Relaxed point defects in LaAlO3 (R-3c)

Each is one defect in a periodic cell, named by the atoms that it adds and removes. Nearby atoms may have rearranged, and its site needn't be the most stable one. Unless it was free, the lattice is the bulk crystal's, which may come from another functional.

One interstitial Mg atom (Al16La16MgO48, charge +2), loosely relaxed in r2SCAN:
81
Lattice="-5.3686 3.0996 8.7403 -5.3686 -3.0996 -8.7403 0 -6.1991 8.7403" pbc="T T T"
La -5.391 -3.113 -5.487
Al -5.377 -6.21 -4.32
O -5.49 -4.601 -3.382
O -4.176 -2.253 -3.379
O -6.842 -2.286 -3.153
Al -5.44 -3.137 -2.224
La -3.105 -1.316 -1.443
O -3.971 -3.911 -1.262
La -5.378 -6.205 -1.089
La -8.07 -1.558 -1.095
O -5.382 -1.575 -1.062
O -6.634 -3.934 -1.041
Al -5.371 -9.281 -0.007
Al -8.001 -4.696 -0.034
Al -2.714 -4.683 -0.008
Mg -1.357 -2.334 -0.006
O -5.488 -7.717 1.005
O -4.104 -5.386 1.014
O -8.07 -3.09 1.047
O -2.814 -3.039 0.984
O -6.819 -0.73 1.025
O -1.455 -0.732 0.999
La -5.383 -3.107 1.08
O -6.761 -5.385 1.21
O -9.483 -0.753 1.249
O -4.134 -0.706 1.193
Al -5.363 -6.218 2.158
Al -8.013 -1.526 2.209
Al -2.721 -1.545 2.196
O -3.959 -7.058 3.092
O -6.611 -2.378 3.137
O -1.238 -2.425 3.098
O -6.653 -7.016 3.335
La -7.953 -4.717 3.33
O -5.282 -4.708 3.343
La -2.698 -4.65 3.255
O -3.948 -2.37 3.329
O -2.589 -0.074 3.338
La -5.379 -0.011 3.273
O -9.275 -2.411 3.365
O -7.962 -0.064 3.368
Al -5.367 -3.081 4.363
Al -2.716 1.517 4.362
O -8.171 -6.155 5.382
La -5.498 -6.148 5.395
O -2.882 -6.129 5.357
O -1.437 -3.856 5.36
O -6.8 -3.847 5.39
O -5.496 -1.49 5.386
O -4.136 0.805 5.396
La -8.062 -1.551 5.473
La -2.705 -1.554 5.451
O -9.494 -3.806 5.633
O -4.116 -3.767 5.59
O -6.846 0.86 5.627
Al -2.702 -4.592 6.516
Al -5.363 -0.021 6.529
Al -8.089 -4.646 6.566
O -6.691 -5.478 7.515
O -1.322 -5.519 7.476
O -3.951 -0.86 7.532
La -5.389 -3.106 7.641
O -9.349 -5.479 7.711
O -4.04 -5.403 7.679
O -2.57 -3.165 7.704
O -7.965 -3.147 7.72
O -6.631 -0.834 7.725
O -5.27 1.473 7.741
Al -5.452 -6.168 8.759
La -8.076 -4.658 9.815
La -2.695 -4.658 9.824
O -5.514 -4.6 9.761
O -4.044 -2.362 9.786
O -6.762 -2.246 9.989
La -4.977 -0.247 10.167
Al -5.382 -3.172 10.948
O -3.969 -3.998 11.875
O -6.646 -3.908 12.106
O -5.202 -1.635 12.108
Al -8.075 -4.653 13.045
La -5.386 -3.114 14.21

One interstitial Mg atom (Al16La16MgO48, atomic moments summing to 1.4 μB), relaxed in r2SCAN:
81
Lattice="-5.3686 3.0996 8.7403 -5.3686 -3.0996 -8.7403 0 -6.1991 8.7403" pbc="T T T"
La -5.374 -3.116 -5.455
Al -8.036 -1.57 -4.377
O -5.32 -4.59 -3.333
O -4.077 -2.178 -3.296
O -6.779 -2.373 -3.204
Al -5.38 -3.107 -2.204
La -2.219 -1.267 -1.466
O -3.927 -3.852 -1.196
La -5.354 -6.175 -1.088
La -8.041 -1.561 -1.088
O -6.642 -4.014 -1.046
O -5.47 -1.591 -1.041
Mg -4.032 -2.334 0.004
O -5.287 -7.689 1.022
O -8.158 -3.055 1.038
O -2.569 -3.053 1.026
O -4.139 -5.28 1.101
O -6.807 -0.676 1.109
O -1.401 -0.631 1.057
O -6.857 -5.535 1.182
O -9.485 -0.774 1.187
O -4.112 -0.794 1.181
La -5.848 -3.388 1.474
Al -5.367 -6.268 2.208
Al -8.129 -1.507 2.213
Al -2.673 -1.543 2.199
O -3.941 -6.932 3.189
La -2.692 -4.635 3.249
O -1.284 -2.283 3.207
O -6.617 -7.156 3.29
La -8.135 -4.668 3.334
O -3.987 -2.477 3.275
O -9.375 -2.408 3.299
O -6.732 -2.25 3.343
O -2.742 -0.066 3.336
O -8.152 -0.027 3.327
La -5.371 -0.02 3.269
O -5.467 -4.749 3.42
Al -5.367 -3.104 4.449
Al -0.019 -3.082 4.374
O -2.594 -6.106 5.323
O -7.976 -6.16 5.406
O -1.43 -3.705 5.447
O -5.263 -1.52 5.402
O -6.701 0.693 5.404
O -4.056 0.868 5.438
La -5.364 -6.216 5.488
O -9.468 -3.891 5.542
O -4.103 -3.912 5.54
O -6.774 -3.735 5.523
La -8.05 -1.533 5.467
La -2.68 -1.538 5.451
Al -2.685 -4.583 6.529
Al -5.295 -0.046 6.525
Al -8.04 -4.644 6.577
O -3.929 -0.772 7.543
O -3.922 -5.553 7.634
O -6.625 -5.395 7.59
O -1.204 -5.32 7.561
O -6.605 -0.895 7.628
O -9.274 -5.537 7.681
O -2.757 -3.155 7.708
O -8.115 -3.144 7.732
La -5.374 -3.111 7.65
O -5.276 1.497 7.706
Al -5.383 -6.185 8.741
Al -8.036 -1.569 8.735
Al -2.751 -1.594 8.709
Al -10.672 -6.157 8.768
La -2.7 -4.675 9.827
La -8.044 -4.648 9.828
O -5.316 -4.613 9.751
O -4.156 -2.221 9.785
La -5.382 0.007 9.828
O -6.806 -2.362 9.895
Al -5.383 -3.109 10.902
O -3.947 -3.857 11.93
O -6.64 -4.015 11.968
O -5.44 -1.588 12.067
Al -8.055 -4.647 13.03
La -5.293 -3.087 14.147

One interstitial Mg atom (Al16La16MgO48, charge +1, atomic moments summing to 0.7 μB), loosely relaxed in r2SCAN:
81
Lattice="-5.3686 3.0996 8.7403 -5.3686 -3.0996 -8.7403 0 -6.1991 8.7403" pbc="T T T"
La -5.363 -3.12 -5.458
Al -8.035 -1.567 -4.378
O -5.327 -4.591 -3.327
O -4.092 -2.17 -3.313
O -6.799 -2.374 -3.188
Al -5.376 -3.101 -2.213
La -2.339 -1.315 -1.371
O -3.886 -3.82 -1.221
La -5.356 -6.165 -1.085
La -8.034 -1.564 -1.085
O -5.411 -1.586 -1.055
O -6.621 -4.003 -1.024
Mg -4.122 -2.433 0.087
O -5.279 -7.671 0.986
O -8.184 -3.058 1.042
O -2.54 -3.02 0.973
O -4.151 -5.239 1.094
O -4.082 -0.81 1.139
O -6.796 -0.698 1.103
O -1.404 -0.606 1.063
O -6.872 -5.538 1.198
O -9.482 -0.766 1.175
La -5.908 -3.409 1.518
Al -5.36 -6.27 2.203
Al -8.133 -1.497 2.214
Al -2.668 -1.537 2.193
O -3.914 -6.915 3.173
La -2.7 -4.63 3.246
O -3.993 -2.49 3.25
O -1.288 -2.285 3.199
O -6.597 -7.181 3.287
La -8.142 -4.658 3.339
O -9.38 -2.388 3.302
O -2.768 -0.067 3.344
O -8.129 -0.017 3.33
La -5.369 -0.021 3.263
O -5.479 -4.758 3.434
O -6.743 -2.25 3.357
Al -0.018 -3.074 4.37
Al -5.362 -3.097 4.455
O -7.967 -6.143 5.383
O -2.567 -6.137 5.364
O -1.415 -3.726 5.437
O -5.255 -1.49 5.378
La -2.677 -1.546 5.449
O -4.089 0.926 5.439
La -5.374 -6.21 5.479
O -9.46 -3.893 5.532
O -4.09 -3.909 5.534
O -6.762 -3.72 5.541
La -8.045 -1.538 5.458
O -6.741 0.742 5.488
Al -2.67 -4.597 6.524
Al -5.311 -0.028 6.529
Al -8.033 -4.644 6.578
O -1.203 -5.388 7.514
O -3.912 -0.75 7.525
O -9.281 -5.567 7.643
O -3.906 -5.555 7.634
O -6.62 -5.406 7.589
La -5.364 -3.119 7.647
O -6.588 -0.933 7.63
O -8.133 -3.16 7.746
O -2.727 -3.158 7.701
O -5.366 1.504 7.697
Al -10.681 -6.162 8.75
Al -5.374 -6.192 8.738
Al -8.02 -1.579 8.729
Al -2.754 -1.594 8.7
La -8.037 -4.66 9.828
La -2.699 -4.658 9.834
O -5.313 -4.627 9.761
O -4.17 -2.227 9.758
La -5.366 0.001 9.833
O -6.821 -2.37 9.918
Al -5.38 -3.111 10.899
O -3.927 -3.837 11.921
O -6.604 -4.012 12.009
O -5.418 -1.588 12.067
Al -8.046 -4.639 13.047
La -5.262 -3.055 14.122
